Relaxed structures from a DFT study of SiH4 adsorbed on Mo(111)

They can include metastable forms and reference structures, such as a clean host or a free molecule. Learned potentials proposed many of the starting structures, and made any amorphous part.

A slab (H4Mo84Si), relaxed in rev-vdW-DF2 with the first 42 atoms held:
89
Lattice="11.7814 0 0 -5.8907 10.203 0 0 0 27.5" pbc="T T F"
Mo 9.257 0.486 6
Mo 1.683 1.943 6
Mo 5.891 3.401 6
Mo -1.683 4.859 6
Mo 2.525 6.316 6
Mo 6.732 7.774 6
Mo -0.841 9.231 6
Mo 6.732 0.972 6.909
Mo -0.841 2.429 6.909
Mo 3.366 3.887 6.909
Mo 7.574 5.344 6.909
Mo 0 6.802 6.909
Mo 4.208 8.26 6.909
Mo -3.366 9.717 6.909
Mo 0 0 7.818
Mo 4.208 1.458 7.818
Mo 8.415 2.915 7.818
Mo 0.842 4.373 7.818
Mo 5.049 5.83 7.818
Mo -2.525 7.288 7.818
Mo 1.683 8.745 7.818
Mo 9.257 0.486 8.727
Mo 1.683 1.943 8.727
Mo 5.891 3.401 8.727
Mo -1.683 4.859 8.727
Mo 2.525 6.316 8.727
Mo 6.732 7.774 8.727
Mo -0.841 9.231 8.727
Mo 6.732 0.972 9.636
Mo -0.841 2.429 9.636
Mo 3.366 3.887 9.636
Mo 7.574 5.344 9.636
Mo 0 6.802 9.636
Mo 4.208 8.26 9.636
Mo -3.366 9.717 9.636
Mo 0 0 10.545
Mo 4.208 1.458 10.545
Mo 8.415 2.915 10.545
Mo 0.842 4.373 10.545
Mo 5.049 5.83 10.545
Mo -2.525 7.288 10.545
Mo 1.683 8.745 10.545
Mo 9.26 0.482 11.466
Mo 1.683 1.944 11.466
Mo 5.888 3.401 11.464
Mo -1.68 4.862 11.465
Mo 2.525 6.316 11.466
Mo 6.732 7.774 11.467
Mo -0.841 9.233 11.467
Mo 6.734 0.969 12.401
Mo -0.848 2.425 12.397
Mo 3.364 3.882 12.399
Mo 7.575 5.338 12.4
Mo 0 6.798 12.4
Mo 4.207 8.253 12.401
Mo -3.368 9.714 12.402
Mo 8.413 2.914 13.245
Mo 11.775 0.005 13.292
Mo 4.206 1.455 13.291
Mo 0.835 4.367 13.291
Mo 5.049 5.829 13.291
Mo -2.534 7.286 13.287
Mo 1.674 8.747 13.287
Mo 9.242 0.492 14.27
Mo 1.674 1.944 14.3
Mo 5.892 3.397 14.275
Mo -1.699 4.851 14.266
Mo 2.52 6.314 14.296
Mo 6.717 7.774 14.295
Mo -0.854 9.226 14.296
Mo 6.732 0.98 15.032
Mo -0.862 2.43 15.042
Mo 3.372 3.883 15.02
Mo 7.569 5.329 15.028
Mo -0.014 6.79 15.019
Mo 4.197 8.266 15.022
Mo -3.374 9.715 15.023
Mo 4.196 1.454 15.743
Mo 0.84 4.373 15.739
Mo 5.034 5.826 15.743
Mo -2.542 7.292 15.736
Mo 1.666 8.73 15.734
Mo 5.884 10.197 15.74
Mo 8.424 2.908 15.826
H 8.389 1.645 17.454
H 8.896 4.034 17.512
Si 8.926 2.761 18.407
H 10.256 2.467 19.002
H 7.909 2.944 19.483

A slab (H4Mo84Si), relaxed in rev-vdW-DF2 with the first 42 atoms held:
89
Lattice="11.7814 0 0 -5.8907 10.203 0 0 0 27.5" pbc="T T F"
Mo 9.257 0.486 6
Mo 1.683 1.943 6
Mo 5.891 3.401 6
Mo -1.683 4.859 6
Mo 2.525 6.316 6
Mo 6.732 7.774 6
Mo -0.841 9.231 6
Mo 6.732 0.972 6.909
Mo -0.841 2.429 6.909
Mo 3.366 3.887 6.909
Mo 7.574 5.344 6.909
Mo 0 6.802 6.909
Mo 4.208 8.26 6.909
Mo -3.366 9.717 6.909
Mo 0 0 7.818
Mo 4.208 1.458 7.818
Mo 8.415 2.915 7.818
Mo 0.842 4.373 7.818
Mo 5.049 5.83 7.818
Mo -2.525 7.288 7.818
Mo 1.683 8.745 7.818
Mo 9.257 0.486 8.727
Mo 1.683 1.943 8.727
Mo 5.891 3.401 8.727
Mo -1.683 4.859 8.727
Mo 2.525 6.316 8.727
Mo 6.732 7.774 8.727
Mo -0.841 9.231 8.727
Mo 6.732 0.972 9.636
Mo -0.841 2.429 9.636
Mo 3.366 3.887 9.636
Mo 7.574 5.344 9.636
Mo 0 6.802 9.636
Mo 4.208 8.26 9.636
Mo -3.366 9.717 9.636
Mo 0 0 10.545
Mo 4.208 1.458 10.545
Mo 8.415 2.915 10.545
Mo 0.842 4.373 10.545
Mo 5.049 5.83 10.545
Mo -2.525 7.288 10.545
Mo 1.683 8.745 10.545
Mo 9.261 0.49 11.463
Mo 1.684 1.944 11.465
Mo 5.891 3.401 11.467
Mo -1.683 4.862 11.468
Mo 2.527 6.313 11.465
Mo 6.731 7.775 11.465
Mo -0.842 9.23 11.467
Mo 6.734 0.964 12.403
Mo -0.84 2.426 12.399
Mo 3.366 3.88 12.4
Mo 7.572 5.341 12.401
Mo 0.002 6.798 12.404
Mo 4.204 8.256 12.387
Mo -3.368 9.713 12.4
Mo 4.21 1.456 13.29
Mo 8.407 2.913 13.288
Mo 0.834 4.376 13.288
Mo 5.044 5.836 13.29
Mo -2.526 7.284 13.293
Mo 1.688 8.744 13.252
Mo 5.886 10.199 13.29
Mo 9.244 0.477 14.264
Mo 1.681 1.941 14.295
Mo 5.88 3.403 14.288
Mo -1.694 4.852 14.294
Mo 2.516 6.323 14.266
Mo 6.728 7.777 14.3
Mo -0.84 9.228 14.263
Mo 6.731 0.958 15.032
Mo -0.853 2.421 15.018
Mo 3.358 3.892 15.019
Mo 7.563 5.34 15.024
Mo -0.002 6.808 15.041
Mo 4.183 8.263 15.035
Mo -3.359 9.714 15.024
Mo 11.773 0.002 15.74
Mo 4.191 1.46 15.739
Mo 8.401 2.914 15.738
Mo 0.828 4.356 15.735
Mo 5.04 5.83 15.74
Mo -2.545 7.281 15.743
Mo 1.747 8.72 15.847
H 1.021 7.492 17.264
H 1.328 9.955 17.433
Si 1.199 8.666 18.347
H -0.114 8.757 19.042
H 2.302 8.493 19.334

A slab (H4Mo84Si), relaxed in rev-vdW-DF2 with the first 42 atoms held:
89
Lattice="11.7814 0 0 -5.8907 10.203 0 0 0 27.5" pbc="T T F"
Mo 9.257 0.486 6
Mo 1.683 1.943 6
Mo 5.891 3.401 6
Mo -1.683 4.859 6
Mo 2.525 6.316 6
Mo 6.732 7.774 6
Mo -0.841 9.231 6
Mo 6.732 0.972 6.909
Mo -0.841 2.429 6.909
Mo 3.366 3.887 6.909
Mo 7.574 5.344 6.909
Mo 0 6.802 6.909
Mo 4.208 8.26 6.909
Mo -3.366 9.717 6.909
Mo 0 0 7.818
Mo 4.208 1.458 7.818
Mo 8.415 2.915 7.818
Mo 0.842 4.373 7.818
Mo 5.049 5.83 7.818
Mo -2.525 7.288 7.818
Mo 1.683 8.745 7.818
Mo 9.257 0.486 8.727
Mo 1.683 1.943 8.727
Mo 5.891 3.401 8.727
Mo -1.683 4.859 8.727
Mo 2.525 6.316 8.727
Mo 6.732 7.774 8.727
Mo -0.841 9.231 8.727
Mo 6.732 0.972 9.636
Mo -0.841 2.429 9.636
Mo 3.366 3.887 9.636
Mo 7.574 5.344 9.636
Mo 0 6.802 9.636
Mo 4.208 8.26 9.636
Mo -3.366 9.717 9.636
Mo 0 0 10.545
Mo 4.208 1.458 10.545
Mo 8.415 2.915 10.545
Mo 0.842 4.373 10.545
Mo 5.049 5.83 10.545
Mo -2.525 7.288 10.545
Mo 1.683 8.745 10.545
Mo 9.25 0.486 11.463
Mo 1.687 1.948 11.463
Mo 5.891 3.402 11.47
Mo -1.68 4.851 11.465
Mo 2.523 6.318 11.471
Mo 6.728 7.768 11.459
Mo -0.84 9.235 11.462
Mo -3.364 9.717 12.345
Mo 6.727 0.968 12.4
Mo -0.842 2.414 12.395
Mo 3.366 3.883 12.403
Mo 7.578 5.342 12.4
Mo -0.01 6.795 12.398
Mo 4.206 8.26 12.397
Mo -2.529 7.293 13.241
Mo -5.886 10.199 13.244
Mo 4.192 1.446 13.295
Mo 8.411 2.914 13.296
Mo 0.829 4.369 13.298
Mo 5.046 5.832 13.297
Mo 1.676 8.737 13.297
Mo 6.731 7.781 14.238
Mo 9.262 0.476 14.277
Mo 1.663 1.933 14.252
Mo 5.874 3.391 14.291
Mo -1.697 4.864 14.289
Mo 2.513 6.313 14.293
Mo -0.854 9.211 14.256
Mo 6.714 0.96 15.018
Mo -0.843 2.389 15.033
Mo 3.353 3.872 15.023
Mo 7.583 5.373 15.028
Mo -0.043 6.799 15.038
Mo 4.226 8.278 15.027
Mo -3.384 9.697 15.025
Mo 8.403 2.908 15.738
Mo 0.831 4.365 15.741
Mo 5.038 5.822 15.741
Mo 1.674 8.745 15.741
Mo 4.194 1.45 15.754
Mo -2.515 7.265 15.847
Mo 11.752 0.014 15.852
H 0.657 0.174 17.549
Si -3.936 9.119 17.513
H -2.718 7.849 17.592
H 6.883 8.187 18.192
H -3.209 9.897 18.573

A slab (H4Mo84Si), relaxed in rev-vdW-DF2 with the first 42 atoms held:
89
Lattice="11.7814 0 0 -5.8907 10.203 0 0 0 27.5" pbc="T T F"
Mo 9.257 0.486 6
Mo 1.683 1.943 6
Mo 5.891 3.401 6
Mo -1.683 4.859 6
Mo 2.525 6.316 6
Mo 6.732 7.774 6
Mo -0.841 9.231 6
Mo 6.732 0.972 6.909
Mo -0.841 2.429 6.909
Mo 3.366 3.887 6.909
Mo 7.574 5.344 6.909
Mo 0 6.802 6.909
Mo 4.208 8.26 6.909
Mo -3.366 9.717 6.909
Mo 0 0 7.818
Mo 4.208 1.458 7.818
Mo 8.415 2.915 7.818
Mo 0.842 4.373 7.818
Mo 5.049 5.83 7.818
Mo -2.525 7.288 7.818
Mo 1.683 8.745 7.818
Mo 9.257 0.486 8.727
Mo 1.683 1.943 8.727
Mo 5.891 3.401 8.727
Mo -1.683 4.859 8.727
Mo 2.525 6.316 8.727
Mo 6.732 7.774 8.727
Mo -0.841 9.231 8.727
Mo 6.732 0.972 9.636
Mo -0.841 2.429 9.636
Mo 3.366 3.887 9.636
Mo 7.574 5.344 9.636
Mo 0 6.802 9.636
Mo 4.208 8.26 9.636
Mo -3.366 9.717 9.636
Mo 0 0 10.545
Mo 4.208 1.458 10.545
Mo 8.415 2.915 10.545
Mo 0.842 4.373 10.545
Mo 5.049 5.83 10.545
Mo -2.525 7.288 10.545
Mo 1.683 8.745 10.545
Mo 9.259 0.487 11.467
Mo 1.681 1.946 11.465
Mo 5.894 3.401 11.468
Mo -1.683 4.857 11.467
Mo 2.523 6.316 11.469
Mo 6.73 7.773 11.466
Mo -0.84 9.232 11.463
Mo -3.368 9.716 12.328
Mo 6.731 0.97 12.395
Mo -0.849 2.428 12.365
Mo 3.363 3.884 12.395
Mo 7.581 5.339 12.394
Mo -0.008 6.793 12.402
Mo 4.21 8.262 12.397
Mo 0.014 0 13.302
Mo 4.199 1.447 13.293
Mo 8.426 2.915 13.309
Mo 0.82 4.367 13.307
Mo 5.046 5.826 13.294
Mo -2.535 7.303 13.293
Mo 1.683 8.733 13.299
Mo 1.653 1.948 14.236
Mo 6.726 7.768 14.21
Mo -0.844 9.21 14.246
Mo 9.266 0.483 14.255
Mo 5.89 3.39 14.279
Mo -1.69 4.863 14.284
Mo 2.512 6.308 14.278
Mo 6.723 0.951 15.013
Mo 3.357 3.868 15.016
Mo 7.573 5.348 15.033
Mo -0.026 6.796 15.042
Mo 4.221 8.264 15.03
Mo -3.361 9.736 15.013
Mo -0.848 2.403 15.089
Mo 5.034 5.813 15.738
Mo 1.672 8.738 15.745
Mo 4.205 1.463 15.756
Mo 8.366 2.907 15.764
Mo 0.861 4.408 15.763
Mo -2.58 7.246 15.832
Mo 5.841 10.196 15.861
H -0.66 1.597 16.782
Si -3.913 9.117 17.335
H -3.68 7.53 17.482
H 6.27 9.181 17.522
H -3.473 9.572 18.697
